Relaxed structures: Cmcm KCuO2(110) on F-43m InP(110)

3 cells of KCuO2(110) on 4 of InP(110), with [1-10] along [001]; the film is strained by +2.6% and −4.8% in the plane and +2.6% along its normal. The learned potential PET-MAD placed the film on the substrate, for up to three pairs of terminations. DFT then relaxed up to 6 Å on each side of the interface, with the rest of the substrate held and the rest of the film rigid, and the same atoms of each slab alone.

The interface (36 Cu, 44 In, 36 K, 72 O and 44 P atoms), relaxed in r2SCAN+rVV10:
232
Lattice="0 5.886 0 -16.6482 0 0 0 0 60.48" pbc="T T F"
P -14.569 4.235 7.172
P -10.407 4.235 7.172
P -6.245 4.235 7.172
P -2.083 4.235 7.172
In -12.489 5.468 7.833
In -8.327 5.468 7.833
In -4.165 5.468 7.833
In -0.003 5.468 7.833
In -14.565 2.93 9.392
In -10.403 2.93 9.392
In -6.24 2.93 9.392
In -2.079 2.93 9.392
P -16.646 1.466 9.492
P -12.484 1.466 9.492
P -8.322 1.466 9.492
P -4.16 1.466 9.492
P -14.566 4.383 11.526
P -10.404 4.383 11.526
P -6.242 4.383 11.526
P -2.08 4.383 11.526
In -16.646 5.865 11.586
In -12.484 5.865 11.586
In -8.322 5.865 11.586
In -4.16 5.865 11.586
P -12.486 1.472 13.632
P -8.324 1.472 13.632
P -4.162 1.472 13.632
P 0 1.472 13.632
In -14.567 2.943 13.632
In -10.405 2.943 13.632
In -6.243 2.943 13.632
In -2.081 2.943 13.632
In -12.486 0 15.713
In -8.324 0 15.713
In -4.162 0 15.713
In 0 0 15.713
P -14.567 4.415 15.713
P -10.405 4.415 15.713
P -6.243 4.415 15.713
P -2.081 4.415 15.713
P -12.486 1.472 17.794
P -8.324 1.472 17.794
P -4.162 1.472 17.794
P 0 1.472 17.794
In -14.567 2.943 17.794
In -10.405 2.943 17.794
In -6.243 2.943 17.794
In -2.081 2.943 17.794
In -12.486 0 19.875
In -8.324 0 19.875
In -4.162 0 19.875
In 0 0 19.875
P -14.567 4.415 19.875
P -10.405 4.415 19.875
P -6.243 4.415 19.875
P -2.081 4.415 19.875
P -12.486 1.472 21.956
P -8.324 1.472 21.956
P -4.162 1.472 21.956
P 0 1.472 21.956
In -14.567 2.943 21.956
In -10.405 2.943 21.956
In -6.243 2.943 21.956
In -2.081 2.943 21.956
P -14.57 4.433 24.022
P -10.417 4.397 24.039
P -2.076 4.397 24.039
P -6.246 4.473 23.967
In -12.473 0.013 24.066
In -8.359 0.017 24.062
In -4.134 0.017 24.062
In -0.019 0.013 24.065
In -6.249 2.981 26.013
P -8.339 1.534 26.114
P -4.159 1.534 26.114
In -14.573 2.929 26.079
P -12.482 1.477 26.168
P -0.016 1.478 26.167
In -10.414 3.022 26.212
In -2.085 3.022 26.211
P -6.252 4.31 28.104
In -16.533 5.653 28.07
In -12.618 5.653 28.071
In -8.261 5.784 28.067
In -4.244 5.786 28.067
P -14.576 4.077 28.304
P -10.38 4.454 28.283
P -2.123 4.457 28.28
O -16.027 0.485 30.182
O -13.132 0.485 30.183
O -7.762 0.517 30.168
O -4.749 0.518 30.168
K -11.98 2.74 30.16
K -0.531 2.739 30.158
K -6.257 2.547 30.529
O -10.415 0.8 30.747
O -2.096 0.799 30.747
Cu -14.579 5.397 30.912
Cu -6.256 5.44 30.86
Cu -9.069 5.527 31.145
Cu -3.443 5.527 31.145
Cu -11.787 5.591 31.209
Cu -0.724 5.59 31.207
O -7.631 4.526 31.701
O -4.88 4.525 31.701
O -15.971 4.552 31.79
O -13.189 4.553 31.792
O -10.434 4.666 32.014
O -2.078 4.664 32.012
K -14.579 2.407 32.493
K -9.144 2.481 32.517
K -3.367 2.48 32.517
K -6.256 4.333 34.057
K -11.85 4.31 34.17
K -0.663 4.309 34.169
O -15.933 2.254 34.894
O -13.227 2.254 34.895
O -10.392 2.268 34.93
O -7.672 2.257 34.893
O -4.84 2.257 34.891
O -2.12 2.268 34.931
Cu -14.58 1.136 35.396
Cu -9.031 1.136 35.396
Cu -3.482 1.136 35.396
Cu -11.805 1.206 35.393
Cu -6.256 1.206 35.393
Cu -0.707 1.206 35.393
O -15.997 0.068 35.859
O -13.164 0.069 35.862
O -10.447 0.068 35.859
O -7.615 0.069 35.862
O -4.898 0.068 35.859
O -2.065 0.069 35.862
K -14.58 3.938 36.673
K -9.031 3.938 36.673
K -3.482 3.938 36.673
K -11.806 5.718 38.255
K -6.256 5.718 38.255
K -0.707 5.718 38.255
O -15.939 3.698 39.066
O -13.221 3.699 39.069
O -10.39 3.698 39.066
O -7.671 3.699 39.069
O -4.841 3.698 39.066
O -2.122 3.699 39.069
Cu -14.58 2.561 39.534
Cu -11.805 2.631 39.532
Cu -9.031 2.561 39.534
Cu -6.256 2.631 39.532
Cu -3.482 2.561 39.534
Cu -0.707 2.631 39.532
O -15.997 1.493 39.997
O -13.164 1.494 40.001
O -10.447 1.493 39.997
O -7.615 1.494 40.001
O -4.898 1.493 39.997
O -2.065 1.494 40.001
K -14.58 5.362 40.812
K -9.031 5.362 40.812
K -3.482 5.362 40.812
K -11.806 1.256 42.393
K -6.256 1.256 42.393
K -0.707 1.256 42.393
O -15.939 5.123 43.204
O -13.221 5.123 43.208
O -10.39 5.123 43.204
O -7.671 5.123 43.208
O -4.841 5.123 43.204
O -2.122 5.123 43.208
Cu -14.58 3.986 43.673
Cu -9.031 3.986 43.673
Cu -3.482 3.986 43.673
Cu -11.805 4.055 43.67
Cu -6.256 4.055 43.67
Cu -0.707 4.055 43.67
O -15.997 2.918 44.136
O -13.164 2.918 44.139
O -10.447 2.918 44.136
O -7.615 2.918 44.139
O -4.898 2.918 44.136
O -2.065 2.918 44.139
K -14.58 0.901 44.951
K -9.031 0.901 44.951
K -3.482 0.901 44.951
K -11.806 2.681 46.532
K -6.256 2.681 46.532
K -0.707 2.681 46.532
O -15.939 0.662 47.343
O -13.221 0.662 47.346
O -10.39 0.662 47.343
O -7.671 0.662 47.346
O -4.841 0.662 47.343
O -2.122 0.662 47.346
Cu -14.58 5.411 47.811
Cu -9.031 5.411 47.811
Cu -3.482 5.411 47.811
Cu -11.805 5.48 47.809
Cu -6.256 5.48 47.809
Cu -0.707 5.48 47.809
O -15.997 4.342 48.274
O -13.164 4.343 48.278
O -10.447 4.342 48.274
O -7.615 4.343 48.278
O -4.898 4.342 48.274
O -2.065 4.343 48.278
K -14.579 2.32 49.148
K -9.029 2.32 49.148
K -3.48 2.32 49.148
K -11.804 4.154 50.678
K -6.255 4.154 50.678
K -0.705 4.154 50.678
O -15.949 2.156 51.643
O -13.21 2.155 51.645
O -10.4 2.156 51.643
O -7.661 2.155 51.645
O -4.851 2.156 51.643
O -2.111 2.155 51.645
Cu -14.58 1.001 52.024
Cu -9.03 1.001 52.024
Cu -3.481 1.001 52.024
Cu -11.804 1.055 52.061
Cu -6.255 1.055 52.061
Cu -0.705 1.055 52.061
O -15.988 5.79 52.419
O -13.169 5.791 52.417
O -10.439 5.79 52.419
O -7.62 5.791 52.417
O -4.889 5.79 52.419
O -2.071 5.791 52.417
K -14.58 3.848 53.261
K -9.03 3.848 53.261
K -3.481 3.848 53.261

The strained slab of Cmcm KCuO2(110) alone (36 Cu, 36 K and 72 O atoms), relaxed in r2SCAN+rVV10:
144
Lattice="0 5.886 0 -16.6482 0 0 0 0 38.4" pbc="T T F"
K -11.806 2.772 7.58
K -6.256 2.772 7.58
K -0.707 2.772 7.58
O -15.948 0.856 8.437
O -13.212 0.855 8.437
O -10.399 0.856 8.436
O -7.663 0.855 8.436
O -4.849 0.855 8.436
O -2.113 0.856 8.437
Cu -14.58 5.583 8.775
Cu -11.805 5.636 8.801
Cu -9.031 5.582 8.774
Cu -6.256 5.636 8.8
Cu -3.481 5.582 8.774
Cu -0.707 5.636 8.801
O -15.992 4.471 9.16
O -13.169 4.471 9.16
O -10.442 4.47 9.16
O -7.62 4.47 9.159
O -4.893 4.471 9.159
O -2.07 4.47 9.16
K -14.58 2.495 10.126
K -9.03 2.495 10.126
K -3.482 2.495 10.126
K -11.806 4.315 11.658
K -6.257 4.315 11.657
K -0.708 4.315 11.658
O -15.94 2.298 12.534
O -13.223 2.298 12.536
O -10.391 2.298 12.534
O -7.673 2.298 12.535
O -4.841 2.298 12.534
O -2.124 2.298 12.535
Cu -14.582 1.165 13.001
Cu -11.807 1.234 12.999
Cu -9.032 1.165 13.001
Cu -6.257 1.234 12.999
Cu -3.483 1.165 13.001
Cu -0.708 1.234 12.999
O -15.998 0.097 13.464
O -13.165 0.098 13.467
O -10.448 0.097 13.464
O -7.616 0.098 13.467
O -4.899 0.097 13.464
O -2.066 0.098 13.467
K -14.582 3.966 14.279
K -9.032 3.966 14.279
K -3.483 3.966 14.279
K -11.807 5.746 15.86
K -6.258 5.746 15.86
K -0.708 5.746 15.86
O -15.941 3.727 16.671
O -13.222 3.727 16.674
O -10.391 3.727 16.671
O -7.673 3.727 16.674
O -4.842 3.727 16.671
O -2.123 3.727 16.674
Cu -14.582 2.59 17.14
Cu -9.032 2.59 17.14
Cu -3.483 2.59 17.14
Cu -11.807 2.659 17.137
Cu -6.257 2.659 17.137
Cu -0.708 2.659 17.137
O -15.998 1.522 17.603
O -13.165 1.522 17.606
O -10.448 1.522 17.603
O -7.616 1.522 17.606
O -4.899 1.522 17.603
O -2.066 1.522 17.606
K -14.582 5.391 18.417
K -9.032 5.391 18.417
K -3.483 5.391 18.417
K -11.807 1.285 19.998
K -6.258 1.285 19.998
K -0.708 1.285 19.998
O -15.941 5.152 20.809
O -13.222 5.152 20.813
O -10.391 5.152 20.809
O -7.673 5.152 20.813
O -4.842 5.152 20.809
O -2.123 5.152 20.813
Cu -14.582 4.015 21.278
Cu -9.032 4.015 21.278
Cu -3.483 4.015 21.278
Cu -11.807 4.084 21.276
Cu -6.257 4.084 21.276
Cu -0.708 4.084 21.276
O -15.998 2.946 21.741
O -13.165 2.947 21.745
O -10.448 2.946 21.741
O -7.616 2.947 21.745
O -4.899 2.946 21.741
O -2.066 2.947 21.745
K -14.582 0.93 22.556
K -9.032 0.93 22.556
K -3.483 0.93 22.556
K -11.807 2.71 24.137
K -6.258 2.71 24.137
K -0.708 2.71 24.137
O -15.941 0.691 24.948
O -10.391 0.691 24.948
O -4.842 0.691 24.948
O -13.222 0.691 24.952
O -7.673 0.691 24.952
O -2.123 0.691 24.952
Cu -14.582 5.439 25.417
Cu -9.032 5.439 25.417
Cu -3.483 5.439 25.417
Cu -11.807 5.509 25.414
Cu -6.257 5.509 25.414
Cu -0.708 5.509 25.414
O -15.998 4.371 25.88
O -13.165 4.372 25.883
O -10.448 4.371 25.88
O -7.616 4.372 25.883
O -4.899 4.371 25.88
O -2.066 4.372 25.883
K -14.58 2.349 26.753
K -9.03 2.349 26.753
K -3.481 2.349 26.753
K -11.805 4.183 28.283
K -6.256 4.183 28.283
K -0.707 4.183 28.283
O -15.951 2.185 29.248
O -10.401 2.185 29.248
O -4.852 2.185 29.248
O -13.211 2.184 29.251
O -7.662 2.184 29.251
O -2.112 2.184 29.251
Cu -14.581 1.029 29.629
Cu -9.032 1.029 29.629
Cu -3.482 1.029 29.629
Cu -11.805 1.084 29.666
Cu -6.256 1.084 29.666
Cu -0.706 1.084 29.666
O -15.989 5.819 30.024
O -13.17 5.819 30.022
O -10.44 5.819 30.024
O -7.621 5.819 30.022
O -4.891 5.819 30.024
O -2.072 5.819 30.022
K -14.581 3.877 30.866
K -9.032 3.877 30.866
K -3.482 3.877 30.866
